Relaxed structures from a DFT study of these cases:
- H2 adsorbed on TiN(111), with a full layer of O in the places of the next N, and H on one O in three, carrying the product of O-H* + RuO4 → O* and (RuO4·H)*
- the reaction RuO3(OH)* + H2 → RuHO2(OH)2* on TiN(111), with a full layer of O in the places of the next N, and H on one O in three, carrying the product of O-H* + RuO4 → O* and (RuO4·H)*
- the reaction RuO3(OH)* + H2 → RuHO3* + H2O on TiN(111), with a full layer of O in the places of the next N, and H on one O in three, carrying the product of O-H* + RuO4 → O* and (RuO4·H)*
- the reaction RuO3(OH)* + H2 → (RuO3(OH)·H2)* (with its H-H bond parted) on TiN(111), with a full layer of O in the places of the next N, and H on one O in three, carrying the product of O-H* + RuO4 → O* and (RuO4·H)*

They can include metastable forms and reference structures, such as a clean host or a free molecule. Learned potentials proposed many of the starting structures, and made any amorphous part.

A slab (H4N36O28RuTi48), relaxed in r2SCAN+rVV10 with the first 48 atoms held:
117
Lattice="10.3475 0 0 -5.1737 8.9612 0 0 0 30" pbc="T T F"
O 1.725 0 6
O 6.898 0 6
O -0.862 1.494 6
O 4.312 1.494 6
O 1.725 2.987 6
O 6.898 2.987 6
O -0.862 4.481 6
O 4.312 4.481 6
O -3.449 5.974 6
O 1.725 5.974 6
O -0.862 7.468 6
O 4.312 7.468 6
Ti 3.449 0 6.95
Ti 8.623 0 6.95
Ti 0.862 1.494 6.95
Ti 6.036 1.494 6.95
Ti -1.725 2.987 6.95
Ti 3.449 2.987 6.95
Ti 0.862 4.481 6.95
Ti 6.036 4.481 6.95
Ti -1.725 5.974 6.95
Ti 3.449 5.974 6.95
Ti -4.312 7.468 6.95
Ti 0.862 7.468 6.95
N 0 0 8.17
N 5.174 0 8.17
N 2.587 1.494 8.17
N 7.761 1.494 8.17
N 0 2.987 8.17
N 5.174 2.987 8.17
N -2.587 4.481 8.17
N 2.587 4.481 8.17
N 0 5.974 8.17
N 5.174 5.974 8.17
N -2.587 7.468 8.17
N 2.587 7.468 8.17
Ti 1.725 0 9.389
Ti 6.898 0 9.389
Ti -0.862 1.494 9.389
Ti 4.312 1.494 9.389
Ti 1.725 2.987 9.389
Ti 6.898 2.987 9.389
Ti -0.862 4.481 9.389
Ti 4.312 4.481 9.389
Ti -3.449 5.974 9.389
Ti 1.725 5.974 9.389
Ti -0.862 7.468 9.389
Ti 4.312 7.468 9.389
N 8.633 0.001 10.613
N 0.863 1.486 10.618
N 6.036 1.499 10.616
N -1.71 2.967 10.602
N 3.454 3.002 10.601
N 0.859 4.475 10.614
N 6.032 4.486 10.612
N -1.73 5.976 10.614
N 3.452 5.988 10.612
N -4.305 7.47 10.607
N 0.847 7.473 10.597
N -1.731 8.956 10.612
Ti 5.161 0.005 11.84
Ti 2.622 1.527 11.789
Ti 7.774 1.48 11.845
Ti 0.009 2.969 11.846
Ti 5.163 3.007 11.834
Ti 7.777 4.435 11.766
Ti 2.602 4.51 11.814
Ti -0.003 5.986 11.814
Ti 2.539 7.493 11.784
Ti 5.194 6.019 11.868
Ti -2.628 7.46 11.889
Ti 5.199 8.916 11.881
N 1.75 0.05 13.032
N 4.32 4.467 13.047
N -3.415 5.936 13.007
N 4.243 7.469 13.006
N -0.852 1.493 13.071
N 4.317 1.506 13.069
N 1.721 2.996 13.061
N 6.909 2.984 13.067
N -0.864 4.474 13.056
N 1.712 5.971 13.056
N -0.874 7.469 13.051
N 1.725 8.944 13.071
Ti 3.413 0.026 14.224
Ti 6.082 4.575 14.196
Ti -1.758 5.946 14.199
Ti 3.51 5.961 14.171
Ti 3.521 8.955 14.225
Ti 0.851 1.369 14.3
Ti 6.053 1.422 14.287
Ti 3.375 2.966 14.264
Ti 0.792 7.467 14.265
Ti 8.602 2.974 14.364
Ti 0.866 4.471 14.395
O 2.582 1.492 15.241
O 7.754 1.497 15.229
O 0 3 15.22
O 2.577 4.497 15.215
O 7.76 4.478 15.229
O 5.175 5.925 15.246
O -0.004 5.962 15.227
O -0.014 8.955 15.238
O 10.325 0.034 15.378
O 5.164 3.017 15.364
O 2.587 7.45 15.357
O -2.529 7.474 15.434
H 5.114 3.242 16.329
H -2.122 7.383 16.312
H 2.816 7.361 16.32
Ti 5.616 7.359 16.396
O 4.122 7.166 17.432
O -3.667 6.821 17.721
O 4.769 4.175 17.849
Ru 5.118 5.754 18.325
H -3.558 6.167 19.936
O 5.851 5.94 20.03

A slab (H6N36O28RuTi48), relaxed in r2SCAN+rVV10 with the first 48 atoms held:
119
Lattice="10.3475 0 0 -5.1737 8.9612 0 0 0 30" pbc="T T F"
O 1.725 0 6
O 6.898 0 6
O -0.862 1.494 6
O 4.312 1.494 6
O 1.725 2.987 6
O 6.898 2.987 6
O -0.862 4.481 6
O 4.312 4.481 6
O -3.449 5.974 6
O 1.725 5.974 6
O -0.862 7.468 6
O 4.312 7.468 6
Ti 3.449 0 6.95
Ti 8.623 0 6.95
Ti 0.862 1.494 6.95
Ti 6.036 1.494 6.95
Ti -1.725 2.987 6.95
Ti 3.449 2.987 6.95
Ti 0.862 4.481 6.95
Ti 6.036 4.481 6.95
Ti -1.725 5.974 6.95
Ti 3.449 5.974 6.95
Ti -4.312 7.468 6.95
Ti 0.862 7.468 6.95
N 0 0 8.17
N 5.174 0 8.17
N 2.587 1.494 8.17
N 7.761 1.494 8.17
N 0 2.987 8.17
N 5.174 2.987 8.17
N -2.587 4.481 8.17
N 2.587 4.481 8.17
N 0 5.974 8.17
N 5.174 5.974 8.17
N -2.587 7.468 8.17
N 2.587 7.468 8.17
Ti 1.725 0 9.389
Ti 6.898 0 9.389
Ti -0.862 1.494 9.389
Ti 4.312 1.494 9.389
Ti 1.725 2.987 9.389
Ti 6.898 2.987 9.389
Ti -0.862 4.481 9.389
Ti 4.312 4.481 9.389
Ti -3.449 5.974 9.389
Ti 1.725 5.974 9.389
Ti -0.862 7.468 9.389
Ti 4.312 7.468 9.389
N 8.636 -0.001 10.603
N 0.861 1.485 10.613
N 6.031 1.496 10.611
N -1.717 2.974 10.604
N 3.458 3.001 10.604
N 0.858 4.479 10.611
N 6.034 4.49 10.613
N -1.732 5.98 10.618
N 3.463 5.976 10.603
N -4.304 7.468 10.608
N 0.841 7.468 10.596
N -1.732 8.956 10.619
Ti 2.552 7.469 11.736
Ti 2.604 1.53 11.77
Ti 7.774 1.471 11.798
Ti 0.007 2.97 11.826
Ti 5.181 3.007 11.827
Ti 7.778 4.446 11.771
Ti 2.599 4.506 11.798
Ti -0.012 5.984 11.835
Ti -0.012 8.954 11.835
Ti 5.202 6.016 11.873
Ti -2.629 7.468 11.89
Ti -5.146 8.921 11.872
N 1.754 0.053 13.029
N -3.42 5.921 13.029
N 1.711 5.979 13.036
N 4.233 7.468 12.977
N 1.712 8.957 13.036
N -0.853 1.496 13.051
N 4.313 1.502 13.059
N 1.731 2.99 13.051
N 6.905 2.984 13.051
N -0.861 4.473 13.058
N 4.321 4.479 13.051
N -0.862 7.468 13.067
Ti -1.77 5.992 14.246
Ti 3.453 6.008 14.173
Ti -1.77 8.944 14.246
Ti 3.453 8.929 14.173
Ti 0.836 1.317 14.33
Ti 3.419 2.975 14.305
Ti 8.594 3.001 14.303
Ti 6.01 4.658 14.33
Ti 0.878 7.468 14.304
Ti 6.02 1.536 14.391
Ti 0.846 4.439 14.39
O 5.225 0.025 15.211
O 2.566 1.494 15.227
O 7.736 1.499 15.202
O -0.002 2.976 15.208
O 5.171 2.998 15.208
O 2.562 4.475 15.202
O 7.739 4.481 15.228
O 0.051 5.95 15.211
O 10.243 0.007 15.31
O 5.069 5.967 15.31
O 2.663 7.469 15.283
O -2.357 7.468 15.396
H -2.848 7.467 16.278
Ti 4.854 7.468 16.605
O -3.946 7.467 17.4
O 4.021 6.192 17.883
O 4.027 8.745 17.888
H 3.074 6.113 18.031
H 3.08 8.821 18.037
Ru 5.121 7.466 19.099
H -2.956 7.489 19.753
O -3.766 7.477 20.281
H 4.189 6.988 20.371
H 4.187 7.933 20.375

A slab (H6N36O28RuTi48), relaxed in r2SCAN+rVV10 with the first 48 atoms held:
119
Lattice="10.3475 0 0 -5.1737 8.9612 0 0 0 30" pbc="T T F"
O 1.725 0 6
O 6.898 0 6
O -0.862 1.494 6
O 4.312 1.494 6
O 1.725 2.987 6
O 6.898 2.987 6
O -0.862 4.481 6
O 4.312 4.481 6
O -3.449 5.974 6
O 1.725 5.974 6
O -0.862 7.468 6
O 4.312 7.468 6
Ti 3.449 0 6.95
Ti 8.623 0 6.95
Ti 0.862 1.494 6.95
Ti 6.036 1.494 6.95
Ti -1.725 2.987 6.95
Ti 3.449 2.987 6.95
Ti 0.862 4.481 6.95
Ti 6.036 4.481 6.95
Ti -1.725 5.974 6.95
Ti 3.449 5.974 6.95
Ti -4.312 7.468 6.95
Ti 0.862 7.468 6.95
N 0 0 8.17
N 5.174 0 8.17
N 2.587 1.494 8.17
N 7.761 1.494 8.17
N 0 2.987 8.17
N 5.174 2.987 8.17
N -2.587 4.481 8.17
N 2.587 4.481 8.17
N 0 5.974 8.17
N 5.174 5.974 8.17
N -2.587 7.468 8.17
N 2.587 7.468 8.17
Ti 1.725 0 9.389
Ti 6.898 0 9.389
Ti -0.862 1.494 9.389
Ti 4.312 1.494 9.389
Ti 1.725 2.987 9.389
Ti 6.898 2.987 9.389
Ti -0.862 4.481 9.389
Ti 4.312 4.481 9.389
Ti -3.449 5.974 9.389
Ti 1.725 5.974 9.389
Ti -0.862 7.468 9.389
Ti 4.312 7.468 9.389
N 0.858 1.49 10.613
N 6.038 1.492 10.612
N 3.457 3.004 10.601
N 8.63 2.971 10.6
N 0.86 4.482 10.612
N 6.031 4.485 10.613
N -1.737 5.98 10.612
N 3.461 5.977 10.61
N -4.309 7.469 10.609
N 0.848 7.467 10.595
N -1.734 8.957 10.612
N 3.463 8.957 10.611
Ti 2.605 1.532 11.771
Ti 7.778 1.472 11.809
Ti -0.002 2.982 11.832
Ti 5.176 2.988 11.822
Ti 7.777 4.443 11.77
Ti 2.592 4.497 11.802
Ti -0.024 5.989 11.812
Ti 2.55 7.465 11.759
Ti -0.016 8.948 11.818
Ti 5.204 6.011 11.877
Ti -2.632 7.47 11.881
Ti -5.143 8.927 11.882
N 1.752 0.048 13.024
N 4.318 1.504 13.05
N -0.858 4.474 13.05
N -3.422 5.928 13.023
N 1.717 5.974 13.045
N -0.861 7.467 13.05
N 4.239 7.468 13.002
N 1.719 8.96 13.049
N -0.859 1.489 13.064
N 1.734 2.993 13.056
N 6.906 2.98 13.052
N 4.316 4.486 13.057
Ti 3.418 0.038 14.179
Ti -1.755 5.94 14.181
Ti 3.514 8.911 14.247
Ti 0.872 1.393 14.281
Ti 3.435 2.997 14.314
Ti 8.616 2.975 14.318
Ti 6.041 4.613 14.3
Ti 3.534 6.038 14.264
Ti 0.866 7.472 14.302
Ti 6.034 1.509 14.377
Ti 0.865 4.478 14.373
O 5.183 0.001 15.215
O 2.593 1.506 15.218
O 7.743 1.491 15.214
O 0.004 3.002 15.208
O 5.181 2.984 15.213
O 2.575 4.492 15.217
O 7.753 4.467 15.223
O 0.008 5.976 15.217
O 2.583 7.455 15.223
O 10.326 0.017 15.308
O 5.135 5.933 15.291
O -2.507 7.465 15.463
H -1.966 7.482 16.27
Ti 5.919 7.637 16.55
H 3.685 6.692 17.537
H 6.217 5.187 17.556
O 6.613 6.061 17.645
O 4.331 7.395 17.657
O -3.611 8.639 17.689
Ru 5.885 7.321 19.063
H 5.643 6.038 20.104
H -3.139 8.95 20.136
H 4.889 6.552 20.166
O -3.636 8.203 20.5

A slab (H6N36O28RuTi48, net moment 1 μB), relaxed in r2SCAN+rVV10 with the first 48 atoms held:
119
Lattice="10.3475 0 0 -5.1737 8.9612 0 0 0 30" pbc="T T F"
O 1.725 0 6
O 6.898 0 6
O -0.862 1.494 6
O 4.312 1.494 6
O 1.725 2.987 6
O 6.898 2.987 6
O -0.862 4.481 6
O 4.312 4.481 6
O -3.449 5.974 6
O 1.725 5.974 6
O -0.862 7.468 6
O 4.312 7.468 6
Ti 3.449 0 6.95
Ti 8.623 0 6.95
Ti 0.862 1.494 6.95
Ti 6.036 1.494 6.95
Ti -1.725 2.987 6.95
Ti 3.449 2.987 6.95
Ti 0.862 4.481 6.95
Ti 6.036 4.481 6.95
Ti -1.725 5.974 6.95
Ti 3.449 5.974 6.95
Ti -4.312 7.468 6.95
Ti 0.862 7.468 6.95
N 0 0 8.17
N 5.174 0 8.17
N 2.587 1.494 8.17
N 7.761 1.494 8.17
N 0 2.987 8.17
N 5.174 2.987 8.17
N -2.587 4.481 8.17
N 2.587 4.481 8.17
N 0 5.974 8.17
N 5.174 5.974 8.17
N -2.587 7.468 8.17
N 2.587 7.468 8.17
Ti 1.725 0 9.389
Ti 6.898 0 9.389
Ti -0.862 1.494 9.389
Ti 4.312 1.494 9.389
Ti 1.725 2.987 9.389
Ti 6.898 2.987 9.389
Ti -0.862 4.481 9.389
Ti 4.312 4.481 9.389
Ti -3.449 5.974 9.389
Ti 1.725 5.974 9.389
Ti -0.862 7.468 9.389
Ti 4.312 7.468 9.389
N 0.859 1.491 10.614
N 6.039 1.493 10.614
N 3.457 3.003 10.599
N 8.63 2.971 10.599
N 0.861 4.48 10.614
N 6.032 4.485 10.613
N -1.735 5.98 10.613
N 3.459 5.975 10.611
N -4.309 7.47 10.606
N 0.849 7.467 10.594
N -1.731 8.958 10.614
N 3.461 8.958 10.611
Ti 2.609 1.531 11.776
Ti 7.785 1.476 11.819
Ti -0.006 2.978 11.839
Ti 5.172 2.993 11.829
Ti -2.567 4.444 11.772
Ti 2.6 4.492 11.814
Ti -0.019 5.992 11.816
Ti 2.548 7.467 11.762
Ti -0.012 8.945 11.819
Ti 5.206 6.014 11.874
Ti -2.637 7.471 11.878
Ti -5.142 8.925 11.882
N 1.752 0.044 13.025
N -3.421 5.931 13.02
N 4.242 7.469 12.999
N -0.859 1.49 13.064
N 4.318 1.505 13.053
N 1.735 2.992 13.063
N 6.909 2.981 13.056
N -0.857 4.473 13.053
N 4.315 4.485 13.059
N 1.715 5.977 13.05
N -0.862 7.468 13.051
N 1.718 8.958 13.053
Ti 3.424 0.047 14.177
Ti -1.752 5.93 14.176
Ti 3.523 6.028 14.238
Ti 3.498 8.918 14.229
Ti 0.875 1.42 14.252
Ti 3.433 2.997 14.334
Ti 8.61 2.974 14.33
Ti 6.037 4.594 14.269
Ti 0.878 7.469 14.324
Ti 6.03 1.507 14.365
Ti 0.861 4.476 14.366
O 2.597 1.501 15.229
O 7.746 1.49 15.221
O 0 3.002 15.217
O 5.181 2.984 15.222
O 2.577 4.494 15.227
O 7.755 4.472 15.232
O 0.002 5.982 15.224
O 2.587 7.456 15.231
O 0.006 8.956 15.221
O 5.148 5.949 15.301
O 5.167 8.954 15.33
O -2.534 7.472 15.473
H -1.99 7.458 16.277
Ti 5.883 7.573 16.395
H 6.512 4.982 17.423
H 3.721 6.428 17.417
O 6.726 5.912 17.563
O 4.343 7.133 17.63
O -3.824 8.382 17.8
Ru 5.828 6.889 18.999
H 5.65 5.468 19.926
H 4.859 5.835 19.932
H -3.298 8.438 20.278
O -3.757 7.626 20.545

A slab (H4N36O28RuTi48), relaxed in r2SCAN+rVV10 with the first 48 atoms held:
117
Lattice="10.3475 0 0 -5.1737 8.9612 0 0 0 30" pbc="T T F"
O 1.725 0 6
O 6.898 0 6
O -0.862 1.494 6
O 4.312 1.494 6
O 1.725 2.987 6
O 6.898 2.987 6
O -0.862 4.481 6
O 4.312 4.481 6
O -3.449 5.974 6
O 1.725 5.974 6
O -0.862 7.468 6
O 4.312 7.468 6
Ti 3.449 0 6.95
Ti 8.623 0 6.95
Ti 0.862 1.494 6.95
Ti 6.036 1.494 6.95
Ti -1.725 2.987 6.95
Ti 3.449 2.987 6.95
Ti 0.862 4.481 6.95
Ti 6.036 4.481 6.95
Ti -1.725 5.974 6.95
Ti 3.449 5.974 6.95
Ti -4.312 7.468 6.95
Ti 0.862 7.468 6.95
N 0 0 8.17
N 5.174 0 8.17
N 2.587 1.494 8.17
N 7.761 1.494 8.17
N 0 2.987 8.17
N 5.174 2.987 8.17
N -2.587 4.481 8.17
N 2.587 4.481 8.17
N 0 5.974 8.17
N 5.174 5.974 8.17
N -2.587 7.468 8.17
N 2.587 7.468 8.17
Ti 1.725 0 9.389
Ti 6.898 0 9.389
Ti -0.862 1.494 9.389
Ti 4.312 1.494 9.389
Ti 1.725 2.987 9.389
Ti 6.898 2.987 9.389
Ti -0.862 4.481 9.389
Ti 4.312 4.481 9.389
Ti -3.449 5.974 9.389
Ti 1.725 5.974 9.389
Ti -0.862 7.468 9.389
Ti 4.312 7.468 9.389
N 8.633 0.001 10.613
N 0.858 1.489 10.615
N 6.037 1.495 10.613
N -1.716 2.973 10.598
N 3.454 3.002 10.595
N 0.864 4.481 10.615
N 6.032 4.486 10.614
N -1.729 5.979 10.615
N 3.459 5.981 10.613
N -4.311 7.466 10.607
N 0.852 7.469 10.593
N -1.732 8.955 10.612
Ti 2.612 1.528 11.773
Ti 7.78 1.487 11.826
Ti -0.004 2.979 11.835
Ti 5.161 3.001 11.831
Ti 7.778 4.445 11.776
Ti 2.612 4.496 11.818
Ti -0.008 5.995 11.818
Ti 2.548 7.474 11.777
Ti -0.014 8.945 11.818
Ti 5.204 6.016 11.887
Ti -2.64 7.463 11.877
Ti -5.145 8.918 11.879
N 1.752 0.046 13.022
N 4.318 1.503 13.047
N 6.917 5.941 13.037
N -0.865 7.466 13.05
N 4.259 7.464 13.024
N -0.857 1.495 13.065
N 1.731 2.995 13.055
N 6.911 2.984 13.057
N -0.863 4.472 13.055
N 4.312 4.477 13.054
N 1.715 5.973 13.056
N 1.72 8.951 13.057
Ti 3.425 0.043 14.178
Ti 6.058 4.513 14.214
Ti -1.756 5.93 14.175
Ti 3.469 5.997 14.201
Ti 3.507 8.923 14.226
Ti 0.869 1.407 14.262
Ti 6.035 1.475 14.322
Ti 3.423 2.983 14.309
Ti 0.871 7.473 14.333
Ti 8.611 2.973 14.369
Ti 0.861 4.48 14.368
O 2.593 1.496 15.227
O 7.748 1.494 15.221
O 0.001 3.003 15.216
O 5.17 2.966 15.235
O -2.581 4.472 15.233
O 2.574 4.476 15.225
O -0.004 5.98 15.223
O -0.004 8.951 15.224
O -0.001 0.058 15.337
O 2.577 7.463 15.255
O 5.12 5.84 15.451
O -2.546 7.502 15.466
H -2.033 7.408 16.286
Ti 5.792 7.413 16.251
H 5.064 3.414 16.848
H 3.351 7.478 16.936
O 4.203 7.486 17.415
O 4.901 3.849 17.723
O -3.728 6.772 17.707
Ru 5.03 5.657 17.819
O 4.874 5.95 19.66
H 5.741 5.839 20.078

A slab (H4N36O28RuTi48, net moment 1.1 μB), relaxed in r2SCAN+rVV10 with the first 48 atoms held:
117
Lattice="10.3475 0 0 -5.1737 8.9612 0 0 0 30" pbc="T T F"
O 1.725 0 6
O 6.898 0 6
O -0.862 1.494 6
O 4.312 1.494 6
O 1.725 2.987 6
O 6.898 2.987 6
O -0.862 4.481 6
O 4.312 4.481 6
O -3.449 5.974 6
O 1.725 5.974 6
O -0.862 7.468 6
O 4.312 7.468 6
Ti 3.449 0 6.95
Ti 8.623 0 6.95
Ti 0.862 1.494 6.95
Ti 6.036 1.494 6.95
Ti -1.725 2.987 6.95
Ti 3.449 2.987 6.95
Ti 0.862 4.481 6.95
Ti 6.036 4.481 6.95
Ti -1.725 5.974 6.95
Ti 3.449 5.974 6.95
Ti -4.312 7.468 6.95
Ti 0.862 7.468 6.95
N 0 0 8.17
N 5.174 0 8.17
N 2.587 1.494 8.17
N 7.761 1.494 8.17
N 0 2.987 8.17
N 5.174 2.987 8.17
N -2.587 4.481 8.17
N 2.587 4.481 8.17
N 0 5.974 8.17
N 5.174 5.974 8.17
N -2.587 7.468 8.17
N 2.587 7.468 8.17
Ti 1.725 0 9.389
Ti 6.898 0 9.389
Ti -0.862 1.494 9.389
Ti 4.312 1.494 9.389
Ti 1.725 2.987 9.389
Ti 6.898 2.987 9.389
Ti -0.862 4.481 9.389
Ti 4.312 4.481 9.389
Ti -3.449 5.974 9.389
Ti 1.725 5.974 9.389
Ti -0.862 7.468 9.389
Ti 4.312 7.468 9.389
N 8.633 0 10.612
N 0.857 1.49 10.614
N 6.036 1.494 10.612
N -1.716 2.974 10.598
N 3.454 3.002 10.596
N 0.863 4.482 10.614
N 6.032 4.486 10.614
N -1.73 5.979 10.615
N 3.46 5.98 10.612
N -4.31 7.466 10.607
N 0.851 7.468 10.593
N -1.733 8.955 10.613
Ti 2.609 1.528 11.77
Ti 7.777 1.488 11.817
Ti -0.004 2.982 11.828
Ti 5.163 2.999 11.827
Ti 7.779 4.446 11.774
Ti 2.61 4.496 11.816
Ti -0.009 5.996 11.822
Ti 2.548 7.472 11.771
Ti -0.016 8.943 11.815
Ti 5.204 6.014 11.887
Ti -2.639 7.463 11.879
Ti -5.144 8.919 11.876
N 1.753 0.048 13.021
N 4.316 1.501 13.045
N 6.916 5.938 13.036
N 4.256 7.464 13.019
N -0.857 1.494 13.061
N 1.733 2.995 13.053
N 6.911 2.982 13.054
N -0.864 4.474 13.055
N 4.311 4.477 13.055
N 1.716 5.974 13.057
N -0.864 7.467 13.052
N 1.72 8.953 13.053
Ti 3.422 0.036 14.182
Ti 6.054 4.521 14.223
Ti -1.763 5.939 14.181
Ti 3.47 6.005 14.208
Ti 3.516 8.917 14.231
Ti 0.87 1.398 14.269
Ti 6.037 1.478 14.333
Ti 3.428 2.989 14.32
Ti 0.875 7.471 14.332
Ti 8.61 2.978 14.362
Ti 0.857 4.479 14.372
O 2.59 1.499 15.223
O 7.748 1.492 15.215
O 0.001 3.001 15.211
O 5.172 2.959 15.218
O 2.571 4.473 15.221
O 7.765 4.47 15.227
O -0.001 5.981 15.221
O 2.586 7.474 15.246
O 0.002 8.955 15.22
O -0.008 0.059 15.312
O 5.118 5.844 15.424
O -2.538 7.507 15.471
H -2.028 7.398 16.291
Ti 5.769 7.398 16.313
H 5.218 3.312 17.029
H 3.448 7.776 17.198
O -3.709 6.571 17.641
O 4.332 7.631 17.565
Ru 4.975 5.603 17.754
O 5.093 3.735 17.897
O 4.465 5.649 19.558
H 4.726 4.808 19.963

A slab (H4N36O28RuTi48), relaxed in r2SCAN+rVV10 with the first 48 atoms held:
117
Lattice="10.3475 0 0 -5.1737 8.9612 0 0 0 30" pbc="T T F"
O 1.725 0 6
O 6.898 0 6
O -0.862 1.494 6
O 4.312 1.494 6
O 1.725 2.987 6
O 6.898 2.987 6
O -0.862 4.481 6
O 4.312 4.481 6
O -3.449 5.974 6
O 1.725 5.974 6
O -0.862 7.468 6
O 4.312 7.468 6
Ti 3.449 0 6.95
Ti 8.623 0 6.95
Ti 0.862 1.494 6.95
Ti 6.036 1.494 6.95
Ti -1.725 2.987 6.95
Ti 3.449 2.987 6.95
Ti 0.862 4.481 6.95
Ti 6.036 4.481 6.95
Ti -1.725 5.974 6.95
Ti 3.449 5.974 6.95
Ti -4.312 7.468 6.95
Ti 0.862 7.468 6.95
N 0 0 8.17
N 5.174 0 8.17
N 2.587 1.494 8.17
N 7.761 1.494 8.17
N 0 2.987 8.17
N 5.174 2.987 8.17
N -2.587 4.481 8.17
N 2.587 4.481 8.17
N 0 5.974 8.17
N 5.174 5.974 8.17
N -2.587 7.468 8.17
N 2.587 7.468 8.17
Ti 1.725 0 9.389
Ti 6.898 0 9.389
Ti -0.862 1.494 9.389
Ti 4.312 1.494 9.389
Ti 1.725 2.987 9.389
Ti 6.898 2.987 9.389
Ti -0.862 4.481 9.389
Ti 4.312 4.481 9.389
Ti -3.449 5.974 9.389
Ti 1.725 5.974 9.389
Ti -0.862 7.468 9.389
Ti 4.312 7.468 9.389
N 0.861 1.485 10.613
N 6.031 1.495 10.611
N 3.457 3.001 10.604
N 8.629 2.974 10.605
N 0.856 4.48 10.61
N 6.034 4.49 10.613
N -1.732 5.98 10.619
N 3.463 5.976 10.602
N -4.302 7.467 10.609
N 0.841 7.468 10.597
N -1.73 8.956 10.62
N 3.463 8.959 10.602
Ti 2.553 7.468 11.736
Ti 2.604 1.529 11.769
Ti 7.775 1.465 11.8
Ti 0.006 2.971 11.823
Ti 5.182 3.005 11.825
Ti 7.776 4.446 11.772
Ti 2.595 4.507 11.795
Ti -0.012 5.985 11.841
Ti -0.011 8.952 11.841
Ti 5.203 6.016 11.872
Ti -2.629 7.469 11.891
Ti -5.146 8.92 11.871
N 1.754 0.055 13.027
N -0.853 1.5 13.046
N 1.731 2.992 13.047
N 6.905 2.982 13.047
N 4.323 4.476 13.048
N 6.925 5.92 13.033
N 1.71 5.979 13.037
N 4.235 7.468 12.976
N 1.712 8.957 13.038
N 4.312 1.502 13.058
N -0.863 4.474 13.059
N -0.863 7.469 13.072
Ti 3.45 6.001 14.163
Ti 3.456 8.937 14.167
Ti 0.831 1.321 14.325
Ti 3.416 2.972 14.302
Ti 8.591 3.005 14.3
Ti -1.772 5.997 14.251
Ti 0.878 7.47 14.3
Ti -1.77 8.943 14.251
Ti 6.021 1.536 14.393
Ti 0.843 4.444 14.392
Ti 6.001 4.669 14.352
O 5.225 0.027 15.214
O 2.563 1.497 15.227
O 7.735 1.504 15.195
O -0.005 2.979 15.208
O 5.169 2.998 15.206
O 2.558 4.47 15.198
O 7.734 4.479 15.227
O 0.049 5.949 15.214
O 10.248 0.027 15.315
O 5.041 5.943 15.318
O 2.71 7.461 15.318
O -2.376 7.473 15.398
H -2.931 7.459 16.237
Ti 4.657 7.494 16.569
O -4.05 7.274 17.349
O 3.75 8.941 17.744
O 4.151 6.39 18.132
H 2.901 8.684 18.126
H 3.263 6.34 18.498
Ru 5.279 8.133 18.739
H 0.411 1.553 19.252
O 0.665 0.704 19.637

A slab (H4N36O28RuTi48, net moment 0.7 μB), relaxed in r2SCAN+rVV10 with the first 48 atoms held:
117
Lattice="10.3475 0 0 -5.1737 8.9612 0 0 0 30" pbc="T T F"
O 1.725 0 6
O 6.898 0 6
O -0.862 1.494 6
O 4.312 1.494 6
O 1.725 2.987 6
O 6.898 2.987 6
O -0.862 4.481 6
O 4.312 4.481 6
O -3.449 5.974 6
O 1.725 5.974 6
O -0.862 7.468 6
O 4.312 7.468 6
Ti 3.449 0 6.95
Ti 8.623 0 6.95
Ti 0.862 1.494 6.95
Ti 6.036 1.494 6.95
Ti -1.725 2.987 6.95
Ti 3.449 2.987 6.95
Ti 0.862 4.481 6.95
Ti 6.036 4.481 6.95
Ti -1.725 5.974 6.95
Ti 3.449 5.974 6.95
Ti -4.312 7.468 6.95
Ti 0.862 7.468 6.95
N 0 0 8.17
N 5.174 0 8.17
N 2.587 1.494 8.17
N 7.761 1.494 8.17
N 0 2.987 8.17
N 5.174 2.987 8.17
N -2.587 4.481 8.17
N 2.587 4.481 8.17
N 0 5.974 8.17
N 5.174 5.974 8.17
N -2.587 7.468 8.17
N 2.587 7.468 8.17
Ti 1.725 0 9.389
Ti 6.898 0 9.389
Ti -0.862 1.494 9.389
Ti 4.312 1.494 9.389
Ti 1.725 2.987 9.389
Ti 6.898 2.987 9.389
Ti -0.862 4.481 9.389
Ti 4.312 4.481 9.389
Ti -3.449 5.974 9.389
Ti 1.725 5.974 9.389
Ti -0.862 7.468 9.389
Ti 4.312 7.468 9.389
N 0.861 1.485 10.613
N 6.032 1.495 10.613
N 3.457 3.001 10.604
N 8.629 2.974 10.605
N 0.856 4.479 10.612
N 6.034 4.49 10.614
N -1.731 5.98 10.62
N 3.462 5.976 10.602
N -4.302 7.468 10.607
N 0.842 7.468 10.597
N -1.729 8.956 10.62
N 3.463 8.96 10.602
Ti 2.553 7.469 11.737
Ti 2.605 1.529 11.77
Ti 7.779 1.464 11.807
Ti 0.005 2.969 11.826
Ti 5.181 3.007 11.828
Ti 7.778 4.446 11.773
Ti 2.6 4.508 11.802
Ti -0.012 5.987 11.843
Ti -0.012 8.95 11.842
Ti 5.203 6.018 11.872
Ti -2.632 7.469 11.89
Ti -5.145 8.918 11.871
N 1.755 0.053 13.028
N -0.853 1.502 13.046
N 4.323 4.474 13.047
N 6.926 5.923 13.033
N 1.708 5.978 13.036
N 4.237 7.468 12.975
N 1.711 8.957 13.037
N 4.312 1.502 13.061
N 1.731 2.989 13.051
N 6.904 2.985 13.052
N -0.862 4.473 13.062
N -0.863 7.469 13.073
Ti -1.768 5.991 14.248
Ti 3.45 5.993 14.154
Ti -1.766 8.947 14.248
Ti 3.457 8.944 14.159
Ti 0.829 1.329 14.31
Ti 3.413 2.968 14.312
Ti 8.587 3.008 14.308
Ti 6.001 4.661 14.333
Ti 0.89 7.469 14.3
Ti 6.019 1.536 14.39
Ti 0.841 4.443 14.389
O 5.227 0.025 15.216
O 2.565 1.494 15.232
O 7.736 1.501 15.199
O -0.006 2.979 15.213
O 5.167 2.998 15.21
O 2.56 4.471 15.202
O 7.735 4.481 15.232
O 0.05 5.951 15.215
O 10.256 0.016 15.33
O 5.051 5.959 15.327
O 2.718 7.46 15.334
O -2.377 7.47 15.404
H -2.899 7.463 16.242
Ti 4.606 7.489 16.497
O -4.133 7.319 17.419
O 3.697 8.95 17.716
H 2.803 8.739 18.016
O 4.02 6.365 18.052
H 3.102 6.321 18.339
Ru 5.111 8.035 18.781
H 0.08 1.416 19.428
O 0.362 0.57 19.802
